Relaxed structures from a DFT study of the hcp Ru(0001) / about 10 Å of melt-quenched TaN / hcp Ru(0001) junction

They can include metastable forms and reference structures, such as a clean host or a free molecule. Learned potentials proposed many of the starting structures, and made any amorphous part.

The stack (N32Ru120Ta32), relaxed in r2SCAN under constraints:
184
Lattice="9.3681 0 0 -4.6841 8.113 0 0 0 43" pbc="T T F"
Ru 3.123 0 6.5
Ru 7.807 0 6.5
Ru 0.781 1.352 6.5
Ru 5.465 1.352 6.5
Ru -1.561 2.704 6.5
Ru 3.123 2.704 6.5
Ru 0.781 4.057 6.5
Ru 5.465 4.057 6.5
Ru -1.561 5.409 6.5
Ru 3.123 5.409 6.5
Ru -3.903 6.761 6.5
Ru 0.781 6.761 6.5
Ru 0 0 8.631
Ru 4.684 0 8.631
Ru 2.342 1.352 8.631
Ru 7.026 1.352 8.631
Ru 0 2.704 8.631
Ru 4.684 2.704 8.631
Ru -2.342 4.057 8.631
Ru 2.342 4.057 8.631
Ru 0 5.409 8.631
Ru 4.684 5.409 8.631
Ru -2.342 6.761 8.631
Ru 2.342 6.761 8.631
Ru 3.128 0.013 10.74
Ru 7.801 2.691 10.731
Ru -1.56 5.412 10.736
Ru 7.802 0 10.759
Ru 0.783 1.353 10.778
Ru 5.463 1.358 10.77
Ru 3.118 2.711 10.761
Ru 0.783 4.05 10.766
Ru 5.449 4.052 10.767
Ru 3.116 5.408 10.752
Ru -3.908 6.767 10.763
Ru 0.79 6.769 10.752
Ru -2.331 4.061 12.814
Ru 0.025 5.425 12.836
Ru 0.024 8.104 12.845
Ru 6.998 1.345 12.926
Ru 2.356 1.358 12.905
Ru -0.01 2.681 12.908
Ru 2.345 4.049 12.891
Ru 4.677 5.418 12.882
Ru -2.335 6.777 12.867
Ru 4.674 8.107 12.877
Ru 4.66 2.702 12.957
Ru 2.345 6.755 12.974
Ru 5.503 4.058 14.927
Ru -1.627 5.415 14.912
Ru 0.807 1.389 15.015
Ru 7.799 2.707 14.989
Ru 0.759 3.998 14.97
Ru -3.882 6.762 14.965
Ru 3.095 0.004 15.054
Ru 7.728 0.051 15.092
Ru 5.435 1.397 15.102
Ru 3.044 2.778 15.101
Ru 0.791 6.746 15.065
Ru 3.17 5.374 15.174
N 9.338 0.037 16.295
N -0.078 5.299 16.252
N -0.005 8.11 16.326
Ta 4.628 3.43 17.284
Ta -1.818 4.557 17.348
Ta -0.596 1.788 17.427
Ta 1.576 4.974 17.4
Ta 4.093 6.568 17.402
Ta 2.857 0.056 17.621
N 5.608 5.226 17.636
N 6.789 2.655 17.761
Ta 5.966 0.721 17.908
N 2.09 6.835 17.905
N 3.958 1.669 18.304
N 1.163 0.913 18.528
N -0.181 3.494 18.579
N -1.638 6.448 18.575
Ta 2.126 2.694 18.863
N 7.804 0.808 19.11
N 1.977 4.766 19.476
N 4.245 6.431 19.541
N 5.283 3.608 19.662
Ta 6.091 5.532 19.662
N 0.564 7.991 19.683
Ta 7.294 2.798 19.836
Ta 2.269 6.827 19.979
Ta 0.192 0.37 20.306
Ta 4.575 1.732 20.362
Ta 0.384 4.264 20.623
Ta -0.937 6.883 20.576
Ta 3.627 4.349 20.695
N -1.636 4.796 20.805
N -2.954 7.341 20.896
N -0.255 2.261 21.113
N 0.867 6.168 21.535
N 6.216 1.929 21.677
N 3.288 7.824 21.738
N 5.288 4.995 21.787
N 3.924 0.412 21.936
Ta 1.628 2.576 22.36
Ta 1.227 8.021 22.518
N 3.037 4.304 22.779
Ta -2.28 4.99 22.773
Ta 3.981 6.216 22.803
Ta 8.057 1.842 22.878
Ta -2.445 7.894 22.9
Ta 4.941 3.196 22.977
N 0.557 1.001 23.438
Ta 1.009 5.17 23.413
N 6.943 3.319 23.978
N 0.274 7.102 24.03
N 7.086 0.6 24.252
N 1.389 3.38 24.444
N 4.093 2.325 24.643
N 3.87 6.354 24.84
N -2.644 7.718 25.028
Ta 9.145 0.239 25.227
Ta 2.214 1.7 25.241
Ta -0.661 3.599 25.222
Ta 3.234 4.353 25.291
Ta 5.798 5.731 25.35
Ta 1.954 6.998 25.349
Ta 6.005 2.056 25.395
Ta -0.935 6.514 25.45
Ru 0.318 1.478 27.393
Ru 4.969 4.147 27.46
Ru 2.624 0.107 27.58
Ru 7.361 0.073 27.6
Ru 4.949 1.359 27.613
Ru 2.63 2.792 27.615
Ru 7.351 2.77 27.555
Ru 0.282 4.164 27.606
Ru -2.063 5.421 27.567
Ru 2.612 5.504 27.626
Ru 0.378 6.838 27.636
Ru 4.955 6.861 27.653
Ru 1.078 0.096 29.694
Ru 5.769 0.105 29.749
Ru 3.406 1.43 29.699
Ru 8.119 1.455 29.717
Ru 1.075 2.805 29.725
Ru 5.77 2.788 29.681
Ru -1.248 4.13 29.726
Ru 3.445 4.144 29.718
Ru 5.759 5.476 29.7
Ru -1.277 6.848 29.71
Ru 3.424 6.85 29.744
Ru 1.086 5.49 29.762
Ru 2.637 0.085 31.838
Ru 7.33 0.094 31.842
Ru 0.303 1.439 31.819
Ru 4.977 1.443 31.838
Ru 2.647 2.789 31.841
Ru 7.319 2.789 31.835
Ru 0.296 4.142 31.847
Ru 4.989 4.134 31.835
Ru -2.047 5.489 31.832
Ru 2.648 5.49 31.843
Ru 0.291 6.849 31.837
Ru 4.992 6.842 31.841
Ru 1.077 0.083 33.97
Ru 5.761 0.083 33.97
Ru 3.419 1.435 33.97
Ru 8.103 1.435 33.97
Ru 1.077 2.787 33.97
Ru 5.761 2.787 33.97
Ru -1.265 4.139 33.97
Ru 3.419 4.139 33.97
Ru 1.077 5.491 33.97
Ru 5.761 5.491 33.97
Ru -1.265 6.844 33.97
Ru 3.419 6.844 33.97
Ru 2.639 0.083 36.101
Ru 7.323 0.083 36.101
Ru 0.297 1.435 36.101
Ru 4.981 1.435 36.101
Ru 2.639 2.787 36.101
Ru 7.323 2.787 36.101
Ru 0.297 4.139 36.101
Ru 4.981 4.139 36.101
Ru -2.045 5.491 36.101
Ru 2.639 5.491 36.101
Ru 0.297 6.844 36.101
Ru 4.981 6.844 36.101

The stack (N32Ru120Ta32), relaxed in r2SCAN under constraints:
184
Lattice="9.3681 0 0 -4.6841 8.113 0 0 0 43" pbc="T T F"
Ru 3.123 0 6.5
Ru 7.807 0 6.5
Ru 0.781 1.352 6.5
Ru 5.465 1.352 6.5
Ru -1.561 2.704 6.5
Ru 3.123 2.704 6.5
Ru 0.781 4.057 6.5
Ru 5.465 4.057 6.5
Ru -1.561 5.409 6.5
Ru 3.123 5.409 6.5
Ru -3.903 6.761 6.5
Ru 0.781 6.761 6.5
Ru 0 0 8.631
Ru 4.684 0 8.631
Ru 2.342 1.352 8.631
Ru 7.026 1.352 8.631
Ru 0 2.704 8.631
Ru 4.684 2.704 8.631
Ru -2.342 4.057 8.631
Ru 2.342 4.057 8.631
Ru 0 5.409 8.631
Ru 4.684 5.409 8.631
Ru -2.342 6.761 8.631
Ru 2.342 6.761 8.631
Ru 3.124 0 10.771
Ru 7.802 0.001 10.756
Ru 0.786 1.358 10.754
Ru 5.462 1.351 10.769
Ru -1.561 2.702 10.767
Ru 3.119 2.712 10.773
Ru 0.782 4.06 10.767
Ru 5.453 4.055 10.755
Ru -1.56 5.405 10.757
Ru 3.104 5.407 10.763
Ru 0.777 6.76 10.767
Ru 5.462 6.752 10.758
Ru 0.031 0.001 12.848
Ru 4.645 5.401 12.831
Ru 2.345 1.355 12.88
Ru 7.031 1.357 12.881
Ru 0.007 2.698 12.872
Ru 4.694 2.711 12.907
Ru 7.001 4.048 12.859
Ru 2.332 4.076 12.932
Ru -0.003 5.406 12.895
Ru -2.353 6.757 12.869
Ru 2.336 6.753 12.912
Ru -0.004 8.101 12.899
Ru 7.887 0.04 14.886
Ru -1.574 5.4 14.941
Ru 0.812 1.367 15.036
Ru 3.148 2.647 14.976
Ru 0.732 4.028 15.043
Ru 5.436 4.101 14.983
Ru 5.451 6.693 15.035
Ru 0.725 6.784 15.017
Ru 3.124 0.03 15.052
Ru 5.477 1.333 15.059
Ru -1.544 2.708 15.087
Ru 3.091 5.487 15.156
N 5.695 1.212 17.2
Ta 6.416 3.151 17.215
Ta 2.27 3.792 17.208
Ta -3.456 7.792 17.177
Ta 2.322 7.847 17.226
Ta 3.739 1.268 17.335
Ta -0.691 5.847 17.263
Ta -0.187 2.418 17.407
N 2.741 5.822 17.354
N 4.286 3.302 17.912
N -2.458 5.078 17.896
N 8.91 0.38 17.996
Ta 4.624 5.319 17.962
N 0.427 4.375 18.228
N -1.68 7.631 18.379
N 2.126 2.157 18.558
N 7.728 2.561 19.085
Ta 1.761 5.76 19.306
N 1.848 7.856 19.284
Ta -2.404 5.96 19.7
Ta 3.462 3.455 19.94
N 5.312 4.663 19.89
Ta 8.447 0.511 19.965
Ta 2.4 0.789 20.073
Ta -0.254 3.838 20.172
N -0.273 6.036 20.376
N -3.754 7.51 20.415
N 4.539 1.663 20.454
Ta 6.365 2.775 20.532
N 1.658 4.066 20.642
Ta 0.603 7.915 20.988
N 0.251 1.82 21.124
Ta 4.374 6.01 21.264
N 2.392 6.41 21.263
N -1.945 4.432 21.387
N 6.963 1.033 21.604
N -1.397 8.1 21.898
N 3.868 4.062 22.053
Ta 1.832 4.877 22.516
Ta -1.14 6.043 22.55
Ta 1.059 0.24 22.571
Ta 3.765 2.007 22.604
Ta -1.162 2.453 22.665
N -3.428 6.312 22.813
Ta 2.682 7.676 22.946
Ta 5.934 4.215 23.039
N 0.803 6.75 23.019
N 0.055 4.087 23.313
N 2.001 1.801 23.616
N 8.843 0.768 23.783
N 4.64 1.1 24.212
N 6.99 2.925 24.33
N 4.767 4.711 24.61
N -1.393 6.776 24.579
Ta 1.206 3.207 24.934
Ta -3.35 6.314 25.098
Ta 0.623 7.36 25.109
Ta -1.156 4.631 25.151
Ta 2.827 0.72 25.281
Ta 5.118 2.767 25.348
Ta 7.692 1.181 25.431
Ta 3.069 5.362 25.365
N 0.981 5.249 25.508
N 3.036 3.048 25.824
Ru 1.821 2.255 27.424
Ru 1.818 7.685 27.437
Ru 4.177 0.86 27.532
Ru -0.58 3.571 27.488
Ru 6.476 4.975 27.502
Ru 4.197 6.348 27.496
Ru -2.966 7.662 27.491
Ru -0.493 0.929 27.583
Ru 6.424 2.286 27.597
Ru 4.076 3.652 27.609
Ru 1.663 4.997 27.578
Ru -0.596 6.293 27.581
Ru 2.562 0.915 29.645
Ru 4.908 4.983 29.649
Ru -2.137 6.334 29.626
Ru 2.563 6.325 29.637
Ru 0.245 7.669 29.647
Ru 7.257 0.899 29.67
Ru 0.237 2.258 29.691
Ru 4.882 2.266 29.686
Ru 2.525 3.607 29.682
Ru 7.249 3.621 29.656
Ru 0.176 4.959 29.676
Ru 4.894 7.668 29.713
Ru 4.123 0.901 31.795
Ru 8.806 0.914 31.793
Ru 1.784 2.26 31.791
Ru 6.462 2.265 31.785
Ru -0.571 3.613 31.792
Ru 4.112 3.62 31.787
Ru 1.774 4.974 31.782
Ru 6.46 4.968 31.779
Ru -0.569 6.325 31.784
Ru 4.111 6.319 31.795
Ru -2.9 7.673 31.78
Ru 1.777 7.668 31.78
Ru 2.556 0.912 33.918
Ru 7.24 0.912 33.918
Ru 0.214 2.264 33.918
Ru 4.898 2.264 33.918
Ru 2.556 3.616 33.918
Ru 7.24 3.616 33.918
Ru 0.214 4.969 33.918
Ru 4.898 4.969 33.918
Ru -2.128 6.321 33.918
Ru 2.556 6.321 33.918
Ru 0.214 7.673 33.918
Ru 4.898 7.673 33.918
Ru 4.118 0.912 36.049
Ru 8.802 0.912 36.049
Ru 1.776 2.264 36.049
Ru 6.46 2.264 36.049
Ru -0.567 3.616 36.049
Ru 4.118 3.616 36.049
Ru 1.776 4.968 36.049
Ru 6.46 4.968 36.049
Ru -0.567 6.321 36.049
Ru 4.118 6.321 36.049
Ru -2.909 7.673 36.049
Ru 1.776 7.673 36.049

The stack (N32Ru120Ta32), relaxed in r2SCAN under constraints:
184
Lattice="9.3681 0 0 -4.6841 8.113 0 0 0 43" pbc="T T F"
Ru 3.123 0 6.5
Ru 7.807 0 6.5
Ru 0.781 1.352 6.5
Ru 5.465 1.352 6.5
Ru -1.561 2.704 6.5
Ru 3.123 2.704 6.5
Ru 0.781 4.057 6.5
Ru 5.465 4.057 6.5
Ru -1.561 5.409 6.5
Ru 3.123 5.409 6.5
Ru -3.903 6.761 6.5
Ru 0.781 6.761 6.5
Ru 0 0 8.631
Ru 4.684 0 8.631
Ru 2.342 1.352 8.631
Ru 7.026 1.352 8.631
Ru 0 2.704 8.631
Ru 4.684 2.704 8.631
Ru -2.342 4.057 8.631
Ru 2.342 4.057 8.631
Ru 0 5.409 8.631
Ru 4.684 5.409 8.631
Ru -2.342 6.761 8.631
Ru 2.342 6.761 8.631
Ru 0.77 1.348 10.748
Ru 5.457 4.059 10.748
Ru 7.802 0.005 10.766
Ru 5.474 1.349 10.757
Ru 3.115 2.712 10.765
Ru 7.805 2.705 10.764
Ru 0.782 4.061 10.763
Ru -1.567 5.414 10.764
Ru 3.116 5.404 10.76
Ru -3.896 6.759 10.762
Ru 0.77 6.762 10.752
Ru -1.569 8.103 10.767
Ru 4.673 0.017 12.863
Ru 2.326 1.346 12.86
Ru 7.032 1.363 12.888
Ru -0.011 2.71 12.877
Ru 4.683 2.672 12.869
Ru 2.343 4.059 12.916
Ru 7.023 4.061 12.871
Ru -0.001 5.419 12.899
Ru 4.674 5.425 12.87
Ru -2.344 6.762 12.947
Ru 2.323 6.771 12.866
Ru 4.668 8.084 12.876
Ru 0.721 1.31 14.905
Ru 5.373 4.038 14.908
Ru 3.19 2.639 15.008
Ru 0.8 3.968 15.045
Ru -1.529 5.389 15.004
Ru 3.133 5.464 14.988
Ru 0.759 6.791 14.956
Ru 3.163 8.011 15.049
Ru 3.153 0.061 15.086
Ru 5.46 1.345 15.091
Ru -1.549 2.779 15.068
Ru 5.44 6.688 15.171
Ta 7.392 1.349 17.13
N 1.121 3.643 17.085
Ta 1.665 1.542 17.17
Ta 6.359 4.027 17.226
Ta 0.675 5.7 17.234
Ta -2.01 6.885 17.246
Ta 3.158 4.137 17.262
N 5.512 5.905 17.284
Ta 4.507 1.166 17.539
Ta 4.088 7.193 17.752
N -1.291 5.035 17.995
N -0.082 1.203 18.183
N 4.675 3.253 18.276
N 2.482 5.877 18.334
N -0.233 7.292 18.367
Ta -0.275 3.32 18.545
N 7.155 2.722 18.78
Ta 1.557 7.622 19.45
Ta 3.189 2.368 19.712
N 3.819 7.581 19.789
N 4.98 1.16 19.916
Ta -0.892 5.814 19.976
N 1.092 2.86 20.056
Ta 5.828 3.454 20.133
Ta 1.841 4.825 20.147
Ta 0.514 0.86 20.254
N 3.892 4.341 20.612
N -2.576 5.085 20.653
N 2.011 6.642 21.275
Ta 3.996 6.31 21.428
N 0.166 4.753 21.468
N -0.802 7.164 21.526
N -3.558 7.56 21.536
N 2.732 1.912 21.803
N -0.454 1.67 21.889
N 5.751 2.641 21.942
Ta 4.476 0.895 21.966
Ta 0.999 3.181 22.457
Ta -2.479 6.273 22.546
Ta 3.951 3.55 22.721
N 5.285 5.109 22.826
Ta 0.628 6.266 22.842
Ta 7.225 1.748 22.884
N 3.693 7.175 23.24
N 5.974 0.118 23.341
Ta 0.543 0.331 23.383
N 4.294 1.912 24.018
N 0.634 4.621 24.04
N 7.467 3.158 24.228
N -1.119 6.596 24.198
N 0.868 2.124 24.26
Ta 4.527 5.803 24.602
N 3.531 4.038 24.795
Ta 2.599 7.676 24.945
Ta 4.587 0.205 25.101
Ta 2.604 2.232 25.299
Ta -1.108 4.747 25.319
Ta 5.618 3.148 25.408
Ta 1.886 5.071 25.547
Ta -2.614 7.218 25.534
N 4.748 7.783 25.458
Ta -0.782 1.85 25.577
N 6.154 5.135 25.607
N 6.379 1.25 25.929
Ru 5.153 4.77 27.543
Ru 2.776 0.654 27.588
Ru 5.045 1.916 27.56
Ru 0.451 7.339 27.594
Ru 7.404 0.64 27.696
Ru -1.869 3.37 27.685
Ru 2.725 3.359 27.732
Ru 0.394 4.663 27.651
Ru 2.807 6.089 27.708
Ru 5.039 7.482 27.684
Ru 0.529 2.027 27.759
Ru -1.891 6.063 27.775
Ru 1.225 0.633 29.785
Ru 5.882 0.627 29.801
Ru -1.124 1.999 29.805
Ru 3.562 1.998 29.808
Ru 5.877 3.335 29.756
Ru -1.132 4.68 29.844
Ru 3.587 4.703 29.79
Ru 1.223 6.043 29.81
Ru -3.491 6.054 29.792
Ru -1.093 7.403 29.769
Ru 3.546 7.402 29.835
Ru 1.225 3.355 29.857
Ru 2.775 0.633 31.913
Ru 7.451 0.641 31.927
Ru 0.427 1.983 31.932
Ru 5.113 1.99 31.913
Ru -1.926 3.337 31.928
Ru 2.785 3.346 31.939
Ru 0.425 4.699 31.931
Ru 5.118 4.688 31.92
Ru 2.77 6.041 31.934
Ru -1.918 6.05 31.93
Ru -4.252 7.4 31.922
Ru 0.426 7.396 31.93
Ru 1.206 0.635 34.056
Ru 5.89 0.635 34.056
Ru -1.136 1.987 34.056
Ru 3.548 1.987 34.056
Ru 1.206 3.34 34.056
Ru 5.89 3.34 34.056
Ru -1.136 4.692 34.056
Ru 3.548 4.692 34.056
Ru -3.478 6.044 34.056
Ru 1.206 6.044 34.056
Ru -1.136 7.396 34.056
Ru 3.548 7.396 34.056
Ru 2.768 0.635 36.187
Ru 7.452 0.635 36.187
Ru 0.425 1.987 36.187
Ru 5.11 1.987 36.187
Ru -1.917 3.34 36.187
Ru 2.768 3.34 36.187
Ru 0.425 4.692 36.187
Ru 5.11 4.692 36.187
Ru -1.917 6.044 36.187
Ru 2.768 6.044 36.187
Ru -4.259 7.396 36.187
Ru 0.425 7.396 36.187

One of the parted halves (NRu60), relaxed in r2SCAN with the first 24 atoms held:
61
Lattice="9.3681 0 0 -4.6841 8.113 0 0 0 43" pbc="T T F"
Ru 3.123 0 6.5
Ru 7.807 0 6.5
Ru 0.781 1.352 6.5
Ru 5.465 1.352 6.5
Ru -1.561 2.704 6.5
Ru 3.123 2.704 6.5
Ru 0.781 4.057 6.5
Ru 5.465 4.057 6.5
Ru -1.561 5.409 6.5
Ru 3.123 5.409 6.5
Ru -3.903 6.761 6.5
Ru 0.781 6.761 6.5
Ru 0 0 8.631
Ru 4.684 0 8.631
Ru 2.342 1.352 8.631
Ru 7.026 1.352 8.631
Ru 0 2.704 8.631
Ru 4.684 2.704 8.631
Ru -2.342 4.057 8.631
Ru 2.342 4.057 8.631
Ru 0 5.409 8.631
Ru 4.684 5.409 8.631
Ru -2.342 6.761 8.631
Ru 2.342 6.761 8.631
Ru 7.804 0 10.748
Ru 3.118 2.706 10.748
Ru -1.566 5.408 10.748
Ru 3.117 0 10.76
Ru 0.782 1.352 10.763
Ru 5.461 1.354 10.759
Ru 7.8 2.699 10.764
Ru 0.773 4.061 10.764
Ru 5.457 4.052 10.764
Ru 3.116 5.414 10.765
Ru -3.902 6.761 10.763
Ru 0.777 6.759 10.759
Ru 0.006 0 12.905
Ru 4.681 0 12.854
Ru 2.344 1.348 12.921
Ru 7.018 1.351 12.922
Ru -0.002 2.704 12.908
Ru 4.685 2.699 12.922
Ru 2.337 4.061 12.907
Ru 7.021 4.052 12.907
Ru 0 5.414 12.922
Ru 4.683 5.409 12.908
Ru -2.34 6.766 12.921
Ru 2.334 6.763 12.922
Ru 7.884 0 14.949
Ru 3.079 2.773 14.95
Ru -1.605 5.341 14.95
Ru 3.028 0 15.024
Ru 0.787 1.338 14.966
Ru 5.506 1.427 15.025
Ru 7.784 2.702 14.965
Ru 5.467 4.04 14.968
Ru 0.783 4.073 14.968
Ru 3.1 5.412 14.966
Ru 0.822 6.686 15.025
Ru -3.897 6.775 14.966
N 4.679 0 15.992

One of the parted halves (N31Ru60Ta32), relaxed in r2SCAN with the first 24 atoms held:
123
Lattice="9.3681 0 0 -4.6841 8.113 0 0 0 43" pbc="T T F"
Ru 1.077 0.083 33.97
Ru 5.761 0.083 33.97
Ru 3.419 1.435 33.97
Ru 8.103 1.435 33.97
Ru 1.077 2.787 33.97
Ru 5.761 2.787 33.97
Ru -1.265 4.139 33.97
Ru 3.419 4.139 33.97
Ru 1.077 5.491 33.97
Ru 5.761 5.491 33.97
Ru -1.265 6.844 33.97
Ru 3.419 6.844 33.97
Ru 2.639 0.083 36.101
Ru 7.323 0.083 36.101
Ru 0.297 1.435 36.101
Ru 4.981 1.435 36.101
Ru 2.639 2.787 36.101
Ru 7.323 2.787 36.101
Ru 0.297 4.139 36.101
Ru 4.981 4.139 36.101
Ru -2.045 5.491 36.101
Ru 2.639 5.491 36.101
Ru 0.297 6.844 36.101
Ru 4.981 6.844 36.101
N -0.013 4.794 16.273
N -4.192 8.045 16.616
Ta 1.671 4.978 17.174
N 5.807 5.077 17.221
Ta 4.312 6.366 17.32
N 6.945 2.486 17.427
Ta -1.529 4.439 17.405
N 2.185 6.87 17.424
Ta -0.433 1.478 17.642
Ta 4.651 3.326 17.579
Ta -2.454 8.021 17.694
N 3.812 1.402 17.828
Ta 6.052 0.655 17.888
N -1.612 6.328 18.514
Ta 2.145 2.585 18.684
N -0.306 3.271 18.723
N 1.075 0.802 19.001
N 7.766 0.668 19.175
N 1.743 4.796 19.209
N 4.156 6.224 19.338
N 0.505 7.825 19.447
N 5.314 3.526 19.465
Ta 6.086 5.509 19.537
Ta 7.289 2.662 19.775
Ta 2.198 6.75 19.854
Ta 4.621 1.58 20.19
Ta 3.547 4.228 20.349
Ta -0.945 6.802 20.477
Ta 0.055 0.243 20.642
Ta 0.322 4.221 20.55
N -1.684 4.7 20.694
N -3.019 7.078 20.951
N -0.415 2.188 21.198
N 0.792 6.091 21.462
N 6.143 1.896 21.633
N 3.151 7.409 21.633
N 5.069 4.817 21.672
N 3.943 0.355 21.855
Ta 1.39 2.496 22.33
N 2.729 4.086 22.296
Ta 1.232 7.981 22.503
Ta -2.507 4.998 22.57
Ta 4.653 3.037 22.82
Ta -2.528 7.926 22.754
Ta 3.685 5.851 22.87
Ta 7.842 2.123 23.01
Ta 0.83 5.134 23.392
N 0.335 1.144 23.556
N 0.218 7.089 24.007
N 6.533 3.608 24.079
N 7.007 0.665 24.229
N 1.321 3.426 24.436
N 3.936 2.387 24.658
N -2.828 7.667 24.837
N 3.83 6.327 24.855
Ta 9.061 0.195 25.222
Ta 2.064 1.682 25.182
Ta 5.729 5.493 25.188
Ta -0.78 3.718 25.32
Ta 1.875 7.026 25.336
Ta 5.844 2.135 25.364
Ta 3.057 4.358 25.398
Ta -1.085 6.7 25.429
Ru 0.327 1.45 27.382
Ru 7.343 2.76 27.546
Ru 4.979 4.143 27.487
Ru -2.063 5.432 27.495
Ru 2.642 0.142 27.619
Ru 7.359 0.061 27.606
Ru 4.953 1.364 27.634
Ru 2.624 2.775 27.633
Ru 0.319 4.152 27.606
Ru 4.975 6.848 27.635
Ru 0.356 6.855 27.62
Ru 2.596 5.524 27.652
Ru 1.073 0.087 29.696
Ru 3.413 1.429 29.735
Ru 8.118 1.457 29.718
Ru 1.072 2.803 29.722
Ru 5.771 2.789 29.679
Ru -1.257 4.135 29.695
Ru 3.442 4.143 29.728
Ru 5.764 5.482 29.689
Ru -1.278 6.84 29.712
Ru 3.438 6.853 29.74
Ru 5.772 0.099 29.751
Ru 1.077 5.494 29.768
Ru 2.637 0.079 31.838
Ru 7.333 0.094 31.84
Ru 0.302 1.438 31.819
Ru 4.982 1.444 31.84
Ru 2.644 2.789 31.841
Ru 7.322 2.789 31.832
Ru 0.293 4.14 31.847
Ru 4.992 4.138 31.834
Ru -2.048 5.486 31.826
Ru 2.645 5.493 31.839
Ru 0.288 6.848 31.84
Ru 4.994 6.839 31.844

One of the parted halves (N7Ru60Ta8), relaxed in r2SCAN with the first 24 atoms held:
75
Lattice="9.3681 0 0 -4.6841 8.113 0 0 0 43" pbc="T T F"
Ru 3.123 0 6.5
Ru 7.807 0 6.5
Ru 0.781 1.352 6.5
Ru 5.465 1.352 6.5
Ru -1.561 2.704 6.5
Ru 3.123 2.704 6.5
Ru 0.781 4.057 6.5
Ru 5.465 4.057 6.5
Ru -1.561 5.409 6.5
Ru 3.123 5.409 6.5
Ru -3.903 6.761 6.5
Ru 0.781 6.761 6.5
Ru 0 0 8.631
Ru 4.684 0 8.631
Ru 2.342 1.352 8.631
Ru 7.026 1.352 8.631
Ru 0 2.704 8.631
Ru 4.684 2.704 8.631
Ru -2.342 4.057 8.631
Ru 2.342 4.057 8.631
Ru 0 5.409 8.631
Ru 4.684 5.409 8.631
Ru -2.342 6.761 8.631
Ru 2.342 6.761 8.631
Ru 3.128 0 10.777
Ru 7.808 0.001 10.766
Ru 5.458 1.344 10.776
Ru 0.783 1.356 10.763
Ru 3.124 2.698 10.757
Ru 7.79 2.699 10.758
Ru 0.771 4.064 10.758
Ru 5.454 4.053 10.763
Ru -1.567 5.406 10.765
Ru 3.118 5.417 10.759
Ru -3.895 6.771 10.758
Ru 0.771 6.771 10.765
Ru -0.021 2.722 12.832
Ru 2.339 4.051 12.826
Ru 4.671 5.431 12.832
Ru 0.001 0.015 12.865
Ru 2.348 1.345 12.913
Ru 7.017 1.317 12.896
Ru 4.679 2.691 12.911
Ru 7.004 4.06 12.866
Ru -0.004 5.423 12.899
Ru -2.313 6.746 12.896
Ru 2.324 6.767 12.9
Ru -0.004 8.111 12.966
Ru 0.773 1.43 14.979
Ru 3.123 2.7 14.973
Ru 7.75 2.688 14.954
Ru 0.813 4.092 14.987
Ru 5.392 4.097 14.982
Ru 3.072 5.394 14.985
Ru -3.867 6.801 14.95
Ru 0.779 6.754 15.025
Ru 5.475 1.346 15.08
Ru -1.555 5.347 15.1
Ru -1.566 8.096 15.089
Ru 3.169 8.075 15.099
Ta 0.85 0.394 17.187
Ta -0.449 3.165 17.181
Ta 6.261 3.519 17.186
Ta 4.51 6.029 17.18
Ta 3.612 1.859 17.358
Ta 7.191 0.363 17.484
Ta 1.824 4.954 17.471
Ta -1.566 6.121 17.484
N 2.812 0.053 17.635
N 5.575 1.652 17.646
N -0.586 1.392 18.137
N 2.725 3.385 18.125
N -0.064 4.979 18.115
N 6.112 5.261 18.137
N 2.747 6.603 18.114
